Relaxed point defects in Sr2NbN3 (C2/c)

Each is one defect in a periodic cell, named by the atoms that it adds and removes. Nearby atoms may have rearranged, and its site needn't be the most stable one. Unless it was free, the lattice is the bulk crystal's, which may come from another functional.

One interstitial N atom (N37Nb12Sr24, charge -1), loosely relaxed in r2SCAN:
73
Lattice="-9.0343 -5.6187 0.0022 -9.0343 5.6187 0.0022 0.5517 0 -12.5537" pbc="T T T"
N -7.251 -4.528 -12.057
N -4.178 1.026 -12.103
N -10.224 1.061 -12.075
Sr -9.898 -4.346 -11.6
Sr -12.901 1.315 -11.597
Sr -6.86 1.335 -11.587
N -6.111 3.837 -11.18
N -9.581 -1.856 -11.01
N -3.566 -1.829 -10.958
Sr -12.795 -2.268 -10.82
Sr -9.925 3.37 -10.767
N -7.498 3.633 -10.841
Sr -6.996 -2.259 -10.745
Nb -15.969 0.014 -10.534
Nb -9.983 -0.025 -10.53
Nb -3.947 0.004 -10.517
N -11.668 -0.038 -9.474
N -8.6 -5.381 -9.361
N -5.625 0.034 -9.44
N -8.677 0.928 -9.35
N -14.654 1.106 -9.416
N -2.612 1.057 -9.416
Nb -13.324 0.01 -8.363
Nb -7.259 -0.018 -8.306
Nb -1.224 0.054 -8.33
Sr -10.161 -2.26 -8.09
Sr -4.198 -2.252 -8.12
Sr -7.354 3.352 -8.094
N -10.586 3.805 -7.89
N -13.822 -1.775 -7.841
N -7.642 -1.849 -7.823
Sr -7.294 -4.325 -7.252
Sr -10.36 1.294 -7.285
Sr -4.343 1.367 -7.295
N -12.985 1.071 -6.807
N -6.988 1.057 -6.758
N -10.002 -4.536 -6.735
N -10.529 -1.034 -5.818
N -4.503 -1.013 -5.841
N -7.515 4.587 -5.755
Sr -13.221 -1.254 -5.334
Sr -7.152 -1.316 -5.304
Sr -10.148 4.347 -5.331
N -9.809 1.847 -4.751
N -6.738 -3.79 -4.672
N -3.834 1.875 -4.742
Sr -10.318 -3.321 -4.495
Sr -13.24 2.302 -4.517
Sr -7.256 2.281 -4.492
Nb -10.237 0.032 -4.265
Nb -4.232 0.041 -4.28
Nb -16.255 0.018 -4.195
N -8.894 -1.022 -3.168
N -2.868 -1.006 -3.229
N -5.884 0.007 -3.167
N -11.912 0.062 -3.203
N -8.893 -5.557 -3.126
N -14.924 -1.048 -3.097
Nb -13.548 0.028 -2.063
Nb -7.544 0.008 -2.066
Nb -1.566 0.05 -2.099
Sr -7.464 -3.334 -1.801
Sr -10.546 2.274 -1.792
Sr -4.551 2.316 -1.808
N -11.034 -3.752 -1.616
N -7.986 1.827 -1.611
N -13.962 1.853 -1.56
Sr -10.591 -1.297 -1.006
Sr -4.556 -1.273 -0.976
Sr -7.738 4.306 -0.91
N -13.144 -1.014 -0.541
N -7.267 -1.043 -0.501
N -10.415 4.602 -0.544

One interstitial N atom (N37Nb12Sr24, charge -3), loosely relaxed in r2SCAN:
73
Lattice="-9.0343 -5.6187 0.0022 -9.0343 5.6187 0.0022 0.5517 0 -12.5537" pbc="T T T"
N -2.515 0.065 -12.488
N -7.1 -4.548 -12.014
N -10.346 1.17 -12.03
N -4.855 1.395 -11.888
Sr -13.063 1.227 -11.584
Sr -9.737 -4.093 -11.477
Sr -7.173 1.349 -11.511
N -4.1 -1.927 -11.002
Nb -3.777 0.107 -10.989
Sr -10.262 3.577 -11.006
N -9.48 -1.638 -10.912
Sr -6.756 -2.139 -10.761
N -6.64 3.802 -10.822
Sr -13.202 -2.257 -10.567
Nb -16.047 0.022 -10.435
Nb -10.052 0.124 -10.439
N -2.67 1.118 -9.529
N -8.705 -5.496 -9.41
N -11.707 0.02 -9.332
N -5.674 0.024 -9.272
N -14.712 1.007 -9.293
N -8.733 1.105 -9.294
Nb -1.371 0.076 -8.384
Nb -7.309 0.017 -8.267
Sr -4.386 -2.17 -8.238
Nb -13.354 -0.006 -8.222
Sr -7.306 3.324 -8.066
Sr -10.239 -2.201 -8.05
N -10.872 3.879 -7.926
N -13.769 -1.848 -7.777
N -7.689 -1.84 -7.761
Sr -4.365 1.237 -7.278
Sr -10.457 1.423 -7.264
Sr -7.438 -4.308 -7.227
N -10.105 -4.522 -6.794
N -13.063 1.043 -6.674
N -6.99 1.071 -6.675
N -10.598 -1.025 -5.824
N -7.647 4.563 -5.8
N -4.468 -1.081 -5.71
Sr -7.135 -1.296 -5.284
Sr -10.299 4.397 -5.294
Sr -13.204 -1.414 -5.25
N -6.941 -3.8 -4.687
N -3.686 1.775 -4.663
N -9.945 1.885 -4.719
Sr -13.386 2.213 -4.473
Sr -7.35 2.285 -4.452
Sr -10.217 -3.364 -4.373
Nb -10.289 0.025 -4.281
Nb -16.369 -0.027 -4.216
Nb -4.189 -0.008 -4.155
N -8.883 -0.974 -3.251
N -14.951 -1.071 -3.2
N 0.028 -0.056 -3.18
N -11.915 -0.074 -3.146
N -5.871 -0.019 -3.097
N -2.882 -1.031 -2.984
Nb -13.58 -0.133 -2.06
Nb -7.572 -0.001 -2.073
Sr -10.501 2.261 -1.887
Sr -7.744 -3.438 -1.756
Nb -1.527 -0.059 -1.769
N -14.072 1.664 -1.62
N -8.064 1.796 -1.632
N -10.461 -3.682 -1.522
Sr -4.24 1.969 -1.377
Sr -4.774 -1.528 -1.078
Sr -10.545 -1.205 -0.924
Sr -7.41 4.179 -0.924
N -9.8 4.313 -0.578
N -13.299 -1.159 -0.462
N -7.437 -1.11 -0.543

One interstitial N atom (N37Nb12Sr24, charge +2, atomic moments summing to 0.7 μB), loosely relaxed in r2SCAN:
73
Lattice="-9.0343 -5.6187 0.0022 -9.0343 5.6187 0.0022 0.5517 0 -12.5537" pbc="T T T"
N -10.413 0.961 -12.117
N -4.169 1.01 -12.058
N -7.299 -4.422 -12.003
N -14.221 -0.875 -11.761
Sr -9.872 -4.386 -11.589
Sr -6.77 1.309 -11.616
Sr -12.943 1.379 -11.518
N -6.141 3.786 -11.318
N -3.494 -1.839 -10.996
N -9.74 -1.861 -10.928
Sr -10.041 3.309 -10.784
Sr -7.057 -2.189 -10.707
Nb -15.865 0.083 -10.577
Sr -12.619 -2.408 -10.509
Nb -10.009 0.013 -10.516
Nb -3.911 -0.035 -10.493
N -8.566 1.068 -9.544
N -8.488 5.423 -9.495
N -5.57 -0.007 -9.39
N -11.639 0.114 -9.392
N -2.521 0.987 -9.426
N -14.694 1.167 -9.385
Nb -7.272 0.046 -8.357
Nb -1.15 -0.049 -8.361
Nb -13.318 0.043 -8.337
Sr -4.215 -2.245 -8.063
Sr -10.224 -2.261 -7.994
N -13.695 -1.816 -7.972
Sr -7.246 3.389 -8.018
N -7.747 -1.764 -7.89
N -10.676 3.788 -7.84
Sr -7.307 -4.261 -7.278
Sr -10.349 1.285 -7.208
Sr -4.308 1.282 -7.243
N -9.92 -4.588 -6.817
N -7.041 1.094 -6.78
N -13.055 1.03 -6.742
N -4.531 -1.041 -5.783
N -7.512 4.574 -5.799
N -10.58 -1.039 -5.742
Sr -13.228 -1.308 -5.307
Sr -7.206 -1.253 -5.338
Sr -10.224 4.333 -5.31
N -6.862 -3.734 -4.753
N -3.776 1.828 -4.732
N -9.924 1.818 -4.638
Sr -10.27 -3.352 -4.501
Sr -13.34 2.286 -4.495
Sr -7.339 2.272 -4.498
Nb -16.295 0.067 -4.273
Nb -10.299 -0.015 -4.168
Nb -4.231 0.024 -4.23
N -8.907 -5.583 -3.153
N -8.868 -1.021 -3.166
N -14.885 -0.881 -3.181
N -2.895 -1.014 -3.124
N -5.868 0.062 -3.097
N -11.899 -0.143 -2.934
Nb -7.554 0.037 -2.06
Nb -1.537 0.023 -2.055
Nb -13.613 0.024 -1.97
Sr -7.552 -3.314 -1.849
Sr -4.5 2.228 -1.779
Sr -10.585 2.271 -1.815
N -14.003 1.832 -1.679
N -8.005 1.855 -1.594
N -10.993 -3.774 -1.547
Sr -7.669 4.308 -1.136
Sr -4.609 -1.278 -0.974
Sr -10.432 -1.337 -0.947
N -7.34 -1.023 -0.483
N -10.242 4.571 -0.509
N -13.981 -1.114 -0.304

One interstitial N atom (N37Nb12Sr24, charge -2, atomic moments summing to 0.7 μB), loosely relaxed in r2SCAN:
73
Lattice="-9.0343 -5.6187 0.0022 -9.0343 5.6187 0.0022 0.5517 0 -12.5537" pbc="T T T"
N -2.618 0.099 -12.476
N -7.133 -4.558 -12.019
N -10.332 1.135 -12.019
N -4.739 1.325 -11.983
Sr -13.037 1.223 -11.583
Sr -9.772 -4.163 -11.489
Sr -7.1 1.327 -11.542
N -4.017 -1.951 -10.915
N -9.482 -1.694 -10.914
N -6.613 3.788 -10.875
Sr -6.794 -2.195 -10.751
Nb -3.868 0.047 -10.816
Sr -10.201 3.467 -10.847
Sr -13.167 -2.261 -10.628
Nb -16.038 -0.001 -10.449
Nb -10.025 0.08 -10.443
N -2.662 1.053 -9.477
N -8.684 -5.544 -9.392
N -5.633 0.085 -9.402
N -11.677 -0.001 -9.335
N -14.692 0.983 -9.322
N -8.7 1.092 -9.316
Nb -7.262 0.028 -8.318
Nb -1.334 0.043 -8.343
Sr -4.354 -2.213 -8.173
Nb -13.336 -0.019 -8.239
Sr -10.21 -2.217 -8.052
Sr -7.285 3.334 -8.065
N -10.828 3.841 -7.892
N -13.759 -1.853 -7.788
N -7.627 -1.829 -7.829
Sr -4.328 1.258 -7.277
Sr -10.421 1.38 -7.25
Sr -7.4 -4.323 -7.217
N -10.073 -4.532 -6.77
N -13.072 1.046 -6.691
N -6.961 1.065 -6.727
N -10.565 -1.025 -5.815
N -7.626 4.566 -5.781
N -4.495 -1.074 -5.734
Sr -13.209 -1.378 -5.258
Sr -7.169 -1.278 -5.31
Sr -10.293 4.368 -5.27
N -6.956 -3.797 -4.666
N -3.719 1.795 -4.668
N -9.9 1.874 -4.72
Sr -13.398 2.227 -4.467
Sr -7.325 2.281 -4.456
Sr -10.232 -3.352 -4.397
Nb -10.288 0.033 -4.263
Nb -16.367 -0.027 -4.198
Nb -4.221 0.002 -4.181
N -14.957 -1.072 -3.18
N -8.905 -0.982 -3.22
N -11.935 -0.025 -3.149
N -5.906 0.023 -3.125
N -8.995 5.514 -3.117
N -2.914 -1.017 -3.018
Nb -13.597 -0.09 -2.056
Nb -7.594 0.021 -2.069
Sr -7.741 -3.403 -1.764
Nb -1.567 -0.01 -1.833
Sr -10.543 2.296 -1.832
N -10.564 -3.665 -1.584
N -14.089 1.704 -1.603
N -8.096 1.815 -1.605
Sr -4.301 2.101 -1.553
Sr -4.793 -1.461 -1.051
Sr -10.561 -1.205 -0.923
Sr -7.529 4.243 -0.938
N -13.291 -1.126 -0.472
N -7.424 -1.08 -0.532
N -9.975 4.437 -0.468

One interstitial N atom (N37Nb12Sr24, charge -4, atomic moments summing to 0.7 μB), loosely relaxed in r2SCAN:
73
Lattice="-9.0343 -5.6187 0.0022 -9.0343 5.6187 0.0022 0.5517 0 -12.5537" pbc="T T T"
N -2.49 0.026 -12.517
N -7.109 -4.526 -11.996
N -10.33 1.156 -12.042
N -4.835 1.4 -11.918
Sr -13.067 1.231 -11.595
Sr -7.172 1.389 -11.545
Sr -9.76 -4.084 -11.434
Sr -10.305 3.599 -11.061
N -4.096 -1.934 -11.022
Nb -3.816 0.107 -10.975
N -9.503 -1.644 -10.884
Sr -6.75 -2.14 -10.765
N -6.603 3.819 -10.83
Sr -13.18 -2.245 -10.593
Nb -16.045 0.029 -10.428
Nb -10.047 0.132 -10.439
N -2.651 1.072 -9.534
N -8.696 -5.525 -9.383
N -11.709 0.047 -9.34
N -5.647 0.031 -9.314
N -14.714 1.024 -9.281
N -8.71 1.105 -9.303
Nb -7.283 0.023 -8.291
Nb -1.365 0.054 -8.35
Sr -4.371 -2.175 -8.212
Nb -13.352 0.001 -8.226
Sr -7.316 3.344 -8.06
Sr -10.222 -2.207 -8.037
N -10.863 3.856 -7.882
N -13.757 -1.848 -7.794
N -7.673 -1.832 -7.783
Sr -4.348 1.248 -7.285
Sr -10.438 1.419 -7.255
Sr -7.441 -4.315 -7.215
N -10.113 -4.512 -6.775
N -13.053 1.041 -6.673
N -6.973 1.08 -6.704
N -10.586 -1.027 -5.832
N -7.649 4.558 -5.795
N -4.483 -1.103 -5.738
Sr -13.205 -1.399 -5.255
Sr -7.154 -1.286 -5.289
Sr -10.273 4.389 -5.237
N -6.951 -3.778 -4.706
N -3.737 1.792 -4.665
N -9.899 1.871 -4.711
Sr -13.42 2.219 -4.474
Sr -7.293 2.285 -4.448
Sr -10.239 -3.41 -4.316
Nb -10.283 0.016 -4.282
Nb -16.373 -0.013 -4.206
Nb -4.195 -0.022 -4.182
N -14.935 -1.074 -3.209
N -8.907 -0.992 -3.233
N -11.92 -0.058 -3.162
N 0.061 -0.031 -3.157
N -5.889 -0.065 -3.123
N -2.901 -1.012 -2.984
Nb -13.583 -0.123 -2.07
Nb -7.572 -0.012 -2.075
Sr -10.451 2.249 -1.904
Sr -7.82 -3.453 -1.75
N -7.996 1.811 -1.664
Nb -1.647 -0.093 -1.607
N -14.101 1.665 -1.631
N -10.485 -3.665 -1.496
Sr -4.256 2.003 -1.421
Sr -4.791 -1.513 -1.101
Sr -10.55 -1.213 -0.92
Sr -7.412 4.221 -0.948
N -9.762 4.223 -0.579
N -13.309 -1.148 -0.467
N -7.471 -1.095 -0.521

One interstitial Sr atom (N36Nb12Sr25, charge +2), loosely relaxed in r2SCAN:
73
Lattice="-9.0343 -5.6187 0.0022 -9.0343 5.6187 0.0022 0.5517 0 -12.5537" pbc="T T T"
N -7.116 -4.549 -11.975
N -4.298 1.053 -12.033
N -10.331 1.042 -11.934
Sr -9.835 -4.275 -11.507
Sr -12.955 1.303 -11.478
Sr -6.89 1.306 -11.523
N -3.448 -1.802 -11.05
N -9.486 -1.809 -10.933
N -6.493 3.833 -10.799
Sr -12.959 -2.284 -10.671
Sr -6.958 -2.233 -10.711
Sr -9.962 3.354 -10.676
Nb -3.928 -0.008 -10.504
Nb -9.966 -0.018 -10.407
Nb -15.939 0.054 -10.366
N -2.595 1.111 -9.457
N -8.6 -5.522 -9.36
N -5.589 -0.083 -9.414
N -11.626 -0.104 -9.32
N -14.608 1.104 -9.284
N -8.611 1.052 -9.343
Nb -1.267 0.065 -8.365
Nb -7.237 -0.02 -8.304
Nb -13.285 -0.017 -8.229
Sr -4.257 -2.281 -8.052
Sr -10.221 -2.224 -8.012
Sr -7.256 3.348 -8.043
N -10.723 3.847 -7.931
N -7.687 -1.818 -7.776
N -13.778 -1.805 -7.667
Sr -4.238 1.306 -7.258
Sr -7.353 -4.286 -7.212
Sr -10.34 1.314 -7.194
N -10.088 -4.538 -6.756
N -6.863 1.033 -6.773
N -12.919 1.052 -6.709
N -10.5 -1.013 -5.696
N -4.372 -1.035 -5.74
N -7.64 4.521 -5.631
Sr -10.333 4.44 -5.488
Sr -7.133 -1.285 -5.269
Sr -13.068 -1.202 -5.251
N -6.683 -3.772 -4.741
N -9.968 1.875 -4.674
N -3.885 1.86 -4.655
Sr -6.506 2.266 -4.721
Sr -13.2 2.283 -4.474
Sr -10.283 -3.3 -4.421
Nb -4.157 -0.003 -4.165
Nb -16.257 0.091 -4.193
Nb -10.231 0.031 -4.136
N -8.871 -5.349 -3.08
N -14.987 -1.039 -3.078
N -8.867 -1.029 -3.093
N -2.776 -1.014 -3.074
N -5.855 0.01 -3.131
Sr -8.87 3.279 -3.124
N -11.898 -0.054 -3.038
Nb -13.591 -0.019 -1.999
Nb -7.533 0.036 -2.032
Nb -1.487 0.095 -1.969
Sr -7.459 -3.31 -1.74
Sr -4.498 2.287 -1.695
N -13.842 1.85 -1.526
N -7.931 1.851 -1.484
Sr -11.18 2.253 -1.454
N -11.04 -3.759 -1.42
Sr -10.595 -1.279 -0.892
Sr -4.675 -1.213 -0.929
Sr -7.45 4.416 -0.685
N -7.254 -1.024 -0.48
N -10.121 4.532 -0.523
N -13.361 -1.039 -0.42

One interstitial Nb atom (N36Nb13Sr24, charge +5), loosely relaxed in r2SCAN:
73
Lattice="-9.0343 -5.6187 0.0022 -9.0343 5.6187 0.0022 0.5517 0 -12.5537" pbc="T T T"
N -10.311 0.966 -12.106
N -3.953 1.282 -12.087
N -7.106 -4.586 -11.981
Sr -7.003 1.313 -11.627
Sr -12.951 1.281 -11.531
Sr -9.586 -4.563 -11.422
N -10.399 -2.148 -11.249
N -3.641 -1.81 -10.935
N -6.608 3.757 -10.877
Sr -6.594 -2.293 -10.693
Sr -10.041 3.236 -10.69
Nb -10.157 -0.18 -10.619
Nb -3.92 0.031 -10.502
Nb -15.901 -0.011 -10.391
Sr -13.331 -2.369 -10.139
N -8.728 0.739 -9.581
N -5.611 0.16 -9.549
N -11.677 0.054 -9.449
N -14.567 1.098 -9.363
N -8.54 -5.54 -9.327
N -2.655 0.899 -9.286
Nb -7.288 -0.029 -8.432
Nb -1.187 -0.024 -8.256
Nb -13.28 0.074 -8.235
Sr -10.193 -2.324 -8.014
Sr -4.075 -2.252 -8.015
N -7.612 -1.867 -8.008
Sr -7.358 3.407 -7.982
N -10.512 3.736 -7.869
N -13.793 -1.747 -7.767
Sr -10.272 1.252 -7.312
Sr -7.283 -4.304 -7.202
Sr -4.391 1.298 -7.167
N -7.129 1.025 -6.855
N -9.989 -4.591 -6.691
N -12.973 1.113 -6.704
N -10.54 -1.056 -5.852
N -4.434 -1.021 -5.806
N -7.554 4.6 -5.692
Sr -7.113 -1.302 -5.377
Sr -13.212 -1.265 -5.296
Sr -10.199 4.33 -5.287
N -9.891 1.852 -4.763
N -6.805 -3.772 -4.675
N -3.877 1.83 -4.616
Sr -7.452 2.247 -4.644
Sr -10.27 -3.309 -4.518
Sr -13.267 2.277 -4.483
Nb -10.231 0.022 -4.317
Nb -4.139 -0.034 -4.218
Nb -16.297 0.066 -4.165
N -8.786 -0.923 -3.276
N -2.741 -1.015 -3.104
N -14.842 -0.862 -3.099
N -5.75 -0.135 -3.074
N -11.819 0.009 -3.096
N -8.907 -5.43 -2.982
Sr -5.105 2.36 -2.335
Nb -7.449 0.008 -2.107
Nb -13.443 0.008 -2.02
Nb -1.547 0.104 -1.989
Sr -10.499 2.339 -1.914
Sr -7.333 -3.345 -1.795
N -7.761 1.882 -1.721
N -13.847 1.8 -1.527
N -11.148 -3.6 -1.428
Sr -10.211 -1.099 -1.148
Sr -4.475 -1.301 -0.988
Sr -7.615 4.391 -0.892
N -13.294 -1.319 -0.514
N -7.399 -1.011 -0.474
N -10.291 4.615 -0.485
Nb -12.272 -2.883 -0.006

One interstitial Nb atom (N36Nb13Sr24, charge +4, atomic moments summing to 0.8 μB), loosely relaxed in r2SCAN:
73
Lattice="-9.0343 -5.6187 0.0022 -9.0343 5.6187 0.0022 0.5517 0 -12.5537" pbc="T T T"
N -4.114 1.211 -12.183
N -10.334 0.999 -12.115
N -7.082 -4.577 -11.979
Sr -6.955 1.32 -11.628
Sr -12.955 1.291 -11.536
Sr -9.566 -4.507 -11.383
N -10.325 -2.078 -11.297
N -3.645 -1.79 -10.945
N -6.565 3.77 -10.871
Sr -6.613 -2.277 -10.707
Sr -10.054 3.248 -10.705
Nb -10.15 -0.166 -10.638
Nb -3.91 0.058 -10.534
Nb -15.884 -0.003 -10.388
Sr -13.251 -2.333 -10.158
N -8.695 0.738 -9.592
N -5.578 0.172 -9.525
N -11.681 0.031 -9.438
N -8.518 -5.551 -9.309
N -2.611 0.927 -9.322
N -14.565 1.117 -9.35
Nb -7.268 -0.022 -8.43
Nb -1.184 -0.02 -8.259
Nb -13.276 0.081 -8.232
Sr -10.177 -2.307 -8.026
Sr -4.083 -2.246 -8.022
N -7.592 -1.863 -8
Sr -7.335 3.408 -7.996
N -10.53 3.739 -7.871
N -13.781 -1.749 -7.773
Sr -10.269 1.253 -7.312
Sr -7.285 -4.301 -7.202
Sr -4.366 1.303 -7.179
N -7.128 1.035 -6.852
N -9.998 -4.582 -6.693
N -12.958 1.115 -6.694
N -10.543 -1.06 -5.843
N -4.434 -1.018 -5.803
N -7.563 4.595 -5.695
Sr -7.116 -1.297 -5.37
Sr -13.21 -1.266 -5.292
Sr -10.209 4.324 -5.286
N -9.888 1.846 -4.76
N -6.811 -3.77 -4.675
N -3.871 1.831 -4.628
Sr -7.448 2.247 -4.638
Sr -10.268 -3.317 -4.507
Sr -13.273 2.272 -4.463
Nb -10.24 0.018 -4.306
Nb -4.147 -0.029 -4.214
Nb -16.3 0.062 -4.167
N -8.807 -0.942 -3.265
N -2.759 -1.027 -3.094
N -14.853 -0.862 -3.102
N -5.782 -0.122 -3.102
N -11.831 0 -3.09
N -8.906 -5.444 -2.982
Sr -5.113 2.377 -2.331
Nb -7.473 0.006 -2.107
Nb -13.452 -0.008 -1.991
Nb -1.539 0.07 -1.971
Sr -10.514 2.321 -1.883
Sr -7.342 -3.348 -1.79
N -7.79 1.878 -1.713
N -13.863 1.804 -1.52
N -11.144 -3.671 -1.415
Sr -10.273 -1.133 -1.126
Sr -4.52 -1.291 -0.991
Sr -7.605 4.388 -0.884
N -13.289 -1.32 -0.502
N -7.381 -1.018 -0.482
N -10.267 4.599 -0.454
Nb -12.323 -3 -0.013

N in place of one Sr atom (N37Nb12Sr23, charge +1), loosely relaxed in r2SCAN:
72
Lattice="-9.0343 -5.6187 0.0022 -9.0343 5.6187 0.0022 0.5517 0 -12.5537" pbc="T T T"
N -10.348 0.955 -12.072
N -7.228 -4.57 -12.045
N -4.082 1.058 -12.004
Sr -9.91 -4.353 -11.597
Sr -12.933 1.259 -11.61
Sr -6.8 1.322 -11.588
N -9.522 -1.871 -10.991
N -6.425 3.835 -11.005
N -3.509 -1.828 -10.947
Sr -12.95 -2.236 -10.75
Sr -9.996 3.251 -10.825
Sr -6.959 -2.269 -10.689
Nb -9.974 -0.055 -10.5
Nb -15.975 0 -10.493
Nb -3.874 -0.008 -10.442
N -8.764 5.354 -9.639
N -14.571 1.034 -9.473
N -8.621 1.093 -9.499
N -11.609 -0.132 -9.358
N -5.572 0.071 -9.432
N -2.532 1.017 -9.243
Nb -1.184 -0.153 -8.398
Nb -7.26 0.112 -8.363
Nb -13.32 -0.011 -8.286
Sr -7.237 3.384 -8.225
Sr -10.042 -2.348 -8.057
Sr -4.44 -2.347 -8.067
N -7.658 -1.688 -7.934
N -10.774 3.741 -7.905
N -13.826 -1.802 -7.759
Sr -10.337 1.234 -7.275
Sr -4.373 1.33 -7.249
N -6.988 1.157 -6.773
N -12.913 1.036 -6.741
N -9.672 -4.732 -6.645
N -7.985 4.933 -6.211
N -8.642 -5.196 -5.987
N -10.389 -1.09 -5.751
N -4.453 -1.072 -5.78
Sr -7.186 -1.333 -5.407
Sr -13.043 -1.315 -5.324
Sr -10.484 4.141 -5.295
N -3.635 1.791 -4.781
N -9.76 1.855 -4.682
Sr -7.253 2.319 -4.455
Sr -13.3 2.255 -4.439
N -6.756 -3.606 -4.279
Sr -10.212 -3.306 -4.33
Nb -16.338 0.248 -4.287
Nb -10.19 0.021 -4.211
Nb -4.208 0.027 -4.241
N -14.935 -0.944 -3.422
N -11.889 -0.003 -3.168
N -5.887 0.161 -3.187
N -8.909 -1.007 -3.056
N -2.878 -1.035 -3.134
N -17.836 0.057 -3.054
Nb -13.598 -0.001 -2.139
Nb -1.503 -0.01 -2.049
Nb -7.513 0.051 -2.036
Sr -10.528 2.235 -1.763
Sr -4.475 2.223 -1.768
Sr -7.468 -3.277 -1.695
N -10.968 -3.811 -1.584
N -13.926 1.807 -1.563
N -7.953 1.865 -1.544
Sr -10.659 -1.302 -0.97
Sr -7.548 4.355 -0.983
Sr -4.545 -1.296 -0.92
N -13.38 -1.101 -0.604
N -7.139 -0.981 -0.478
N -10.276 4.544 -0.506

N in place of one Sr atom (N37Nb12Sr23, charge +3), loosely relaxed in r2SCAN:
72
Lattice="-9.0343 -5.6187 0.0022 -9.0343 5.6187 0.0022 0.5517 0 -12.5537" pbc="T T T"
N -10.441 0.992 -12.103
N -7.163 -4.56 -11.976
N -4.001 1.033 -12
Sr -9.935 -4.356 -11.529
Sr -12.966 1.227 -11.476
Sr -6.751 1.343 -11.538
N -9.562 -1.841 -11.045
N -3.555 -1.864 -10.921
N -6.396 3.865 -10.911
Sr -9.994 3.265 -10.751
Sr -12.953 -2.269 -10.628
Sr -6.957 -2.248 -10.606
Nb -9.98 -0.02 -10.538
Nb -15.964 0.02 -10.402
Nb -3.853 -0.022 -10.414
N -8.755 5.374 -9.579
N -8.629 1.137 -9.545
N -11.623 -0.067 -9.415
N -5.558 0.115 -9.435
N -14.562 1.065 -9.399
N -2.514 0.97 -9.192
Nb -7.272 0.184 -8.391
Nb -1.118 -0.098 -8.284
Nb -13.279 0.007 -8.273
Sr -7.2 3.48 -8.072
Sr -10.037 -2.308 -8.041
Sr -4.35 -2.341 -8.048
N -7.691 -1.607 -7.997
N -13.729 -1.817 -7.8
N -10.679 3.786 -7.777
Sr -10.278 1.259 -7.249
Sr -4.384 1.289 -7.242
N -7.034 1.184 -6.759
N -12.843 1.024 -6.722
N -9.483 -4.623 -6.636
N -8.296 -4.842 -6.048
N -16.776 -0.459 -5.957
N -10.374 -1.06 -5.715
N -4.548 -1.121 -5.749
Sr -7.212 -1.335 -5.495
Sr -12.998 -1.395 -5.398
N -7.723 -3.871 -5.34
Sr -10.181 4.262 -5.226
N -3.584 1.704 -4.801
N -9.797 1.866 -4.621
Sr -12.961 2.261 -4.56
Sr -7.212 2.224 -4.41
Sr -10.21 -3.285 -4.345
Nb -10.197 0.029 -4.173
Nb -4.185 -0.037 -4.228
Nb -16.126 0.234 -3.956
N -14.859 -1.289 -3.492
N -11.96 0.057 -3.176
N -2.836 -1.094 -3.107
N -5.827 0.147 -3.114
N -8.939 -0.987 -2.975
N -17.758 -0.041 -3.018
N -14.961 1.397 -2.791
Nb -13.715 -0.137 -2.332
Nb -1.471 -0.051 -2.017
Nb -7.47 0.02 -1.991
Sr -4.497 2.176 -1.752
Sr -10.313 2.254 -1.73
N -10.84 -3.821 -1.576
Sr -7.984 -3.228 -1.497
N -7.844 1.848 -1.476
Sr -10.82 -1.239 -0.953
Sr -4.556 -1.237 -0.857
Sr -7.459 4.361 -0.833
N -13.554 -0.995 -0.656
N -10.253 4.556 -0.454
N -7.079 -1.022 -0.449

N in place of one Sr atom (N37Nb12Sr23, charge -1), loosely relaxed in r2SCAN:
72
Lattice="-9.0343 -5.6187 0.0022 -9.0343 5.6187 0.0022 0.5517 0 -12.5537" pbc="T T T"
N -7.26 -4.571 -12.053
N -10.31 1.002 -12.113
N -4.199 1.039 -12.145
Sr -9.874 -4.346 -11.586
Sr -12.931 1.266 -11.633
Sr -6.849 1.339 -11.62
N -3.559 -1.861 -11.044
N -9.511 -1.842 -11.019
N -6.461 3.825 -11.032
Sr -12.982 -2.267 -10.764
Sr -6.948 -2.279 -10.674
Sr -9.997 3.329 -10.731
Nb -3.918 -0.016 -10.581
Nb -15.968 0.001 -10.487
Nb -9.96 -0.021 -10.537
N -5.568 0.109 -9.497
N -14.517 1.038 -9.532
N -2.548 0.986 -9.506
N -8.627 1.125 -9.519
N -8.666 5.517 -9.524
N -11.599 -0.054 -9.425
Nb -7.237 0.147 -8.413
Nb -13.279 0.008 -8.34
Nb -1.243 -0.039 -8.346
Sr -10.029 -2.368 -8.07
Sr -4.333 -2.308 -8.107
N -7.645 -1.652 -8.003
Sr -7.245 3.495 -8.029
N -13.747 -1.809 -7.861
N -10.747 3.756 -7.911
Sr -10.31 1.283 -7.298
Sr -4.213 1.316 -7.288
N -12.902 1.064 -6.791
N -7 1.131 -6.787
N -10.288 -4.634 -6.742
N -10.477 -1.086 -5.821
N -4.466 -1.029 -5.834
N -7.636 4.378 -5.694
Sr -7.124 -1.254 -5.506
Sr -13.19 -1.312 -5.361
Sr -10.24 4.319 -5.361
N -6.431 -3.728 -4.796
N -7.674 -3.649 -4.842
N -9.935 1.819 -4.696
N -3.858 1.848 -4.673
Sr -10.308 -3.375 -4.529
Sr -7.288 2.191 -4.465
Sr -12.963 2.277 -4.53
Nb -16.315 -0.091 -4.31
Nb -10.263 -0.035 -4.252
Nb -4.241 0.008 -4.258
N -14.979 -1.121 -3.187
N -2.882 -1.04 -3.17
N -11.968 -0.043 -3.227
N -5.907 -0.031 -3.177
N -8.942 -1.033 -3.102
N -8.857 5.539 -3.106
Nb -13.639 -0.026 -2.141
Nb -7.55 -0.022 -2.056
Nb -1.515 -0.029 -2.066
Sr -10.457 2.244 -1.786
Sr -4.493 2.247 -1.846
Sr -7.649 -3.365 -1.676
N -14.132 1.794 -1.706
N -10.92 -3.806 -1.607
N -7.958 1.813 -1.59
Sr -4.628 -1.354 -1.026
Sr -10.676 -1.306 -0.985
Sr -7.588 4.318 -0.976
N -13.32 -1.052 -0.569
N -7.252 -1.066 -0.497
N -10.276 4.533 -0.509
